Relaxed surfaces of NiGe2 (Fm-3m)

Miller indices refer to the conventional cell with roughly a = 5.7 Å. A slab's termination, or an adsorbate's site, needn't be the most stable one. Unless it was free, the lattice is the bulk crystal's, which may come from another functional.

A (111) slab with C added as an adsorbate (1 C, 18 Ge and 9 Ni atoms), relaxed in RPBE with the first 15 atoms held:
28
Lattice="0 7.112 0 -6.1592 3.556 0 0 0 22.3616" pbc="T T F"
Ge -2.053 1.185 5.806
Ge -4.106 4.741 5.806
Ge 0 4.741 5.806
Ni 0 0 6.65
Ni -2.053 3.556 6.65
Ni -4.106 7.112 6.65
Ge -4.106 2.371 7.38
Ge 0 2.371 7.38
Ge -2.053 5.927 7.38
Ge 0 0 9.111
Ge -2.053 3.556 9.111
Ge -4.106 7.112 9.111
Ni -4.106 2.371 9.931
Ni 0 2.371 9.931
Ni -2.053 5.927 9.931
Ge -4.057 4.722 10.76
Ge -0.024 4.748 10.753
Ge -2.067 8.292 10.783
Ge -6.127 5.893 12.424
Ge -4.295 9.518 12.495
Ge -2.164 6.071 12.554
Ni -2.125 1.448 13.243
Ni -0.165 4.704 13.21
Ni -4.202 4.812 13.235
C -1.334 3.255 13.608
Ge -0.072 7.077 14.142
Ge -4.101 7.234 14.18
Ge -2.832 3.428 14.811

A (111) slab with C added as an adsorbate (1 C, 18 Ge and 9 Ni atoms), relaxed in RPBE with the first 15 atoms held:
28
Lattice="0 7.112 0 -6.1592 3.556 0 0 0 22.3616" pbc="T T F"
Ge -2.053 1.185 5.806
Ge -4.106 4.741 5.806
Ge 0 4.741 5.806
Ni 0 0 6.65
Ni -2.053 3.556 6.65
Ni -4.106 7.112 6.65
Ge -4.106 2.371 7.38
Ge 0 2.371 7.38
Ge -2.053 5.927 7.38
Ge 0 0 9.111
Ge -2.053 3.556 9.111
Ge -4.106 7.112 9.111
Ni -4.106 2.371 9.931
Ni 0 2.371 9.931
Ni -2.053 5.927 9.931
Ge -4.106 4.741 10.568
Ge -2.053 1.185 10.899
Ge 0 4.741 10.899
Ge -0.025 2.385 12.557
Ge -2.028 5.941 12.557
Ge -4.106 9.454 12.557
Ni -4.106 4.741 12.836
Ni -2.053 1.185 13.405
Ni 0 4.741 13.405
Ge -5.894 3.709 14.401
Ge -2.318 3.709 14.401
Ge -4.106 6.806 14.401
C -4.106 4.741 14.795

A (111) slab (18 Ge and 9 Ni atoms), relaxed in RPBE with the first 15 atoms held:
27
Lattice="0 7.112 0 -6.1592 3.556 0 0 0 22.3616" pbc="T T F"
Ge -2.053 1.185 5.806
Ge -4.106 4.741 5.806
Ge 0 4.741 5.806
Ni 0 0 6.65
Ni -2.053 3.556 6.65
Ni -4.106 7.112 6.65
Ge -4.106 2.371 7.38
Ge 0 2.371 7.38
Ge -2.053 5.927 7.38
Ge 0 0 9.111
Ge -2.053 3.556 9.111
Ge -4.106 7.112 9.111
Ni -4.106 2.371 9.931
Ni 0 2.371 9.931
Ni -2.053 5.927 9.931
Ge -4.108 4.74 10.781
Ge -0.002 4.74 10.779
Ge -2.055 8.297 10.78
Ge -0.015 2.366 12.494
Ge -2.068 5.922 12.493
Ge -4.12 9.478 12.494
Ni -4.121 4.736 13.231
Ni -0.014 4.737 13.226
Ni -2.069 8.292 13.229
Ge -2.066 3.551 14.08
Ge -4.12 7.107 14.081
Ge -0.014 7.106 14.081

A (111) slab with CH3 added as an adsorbate (1 C, 18 Ge, 3 H and 9 Ni atoms), relaxed in RPBE with the first 15 atoms held:
31
Lattice="0 7.112 0 -6.1592 3.556 0 0 0 22.3616" pbc="T T F"
Ge -2.053 1.185 5.806
Ge -4.106 4.741 5.806
Ge 0 4.741 5.806
Ni 0 0 6.65
Ni -2.053 3.556 6.65
Ni -4.106 7.112 6.65
Ge -4.106 2.371 7.38
Ge 0 2.371 7.38
Ge -2.053 5.927 7.38
Ge 0 0 9.111
Ge -2.053 3.556 9.111
Ge -4.106 7.112 9.111
Ni -4.106 2.371 9.931
Ni 0 2.371 9.931
Ni -2.053 5.927 9.931
Ge -2.05 1.184 10.77
Ge -4.109 4.74 10.77
Ge 0 4.745 10.77
Ge -4.089 2.361 12.508
Ge 0 2.391 12.508
Ge -2.071 5.917 12.508
Ni -2.047 1.182 13.199
Ni -4.112 4.738 13.199
Ni 0 4.748 13.199
Ge 0 0 14.091
Ge -2.053 3.556 14.097
Ge -4.106 7.112 14.098
C 0 0 16.111
H -0.009 1.038 16.466
H -5.256 3.045 16.466
H -0.894 6.585 16.466
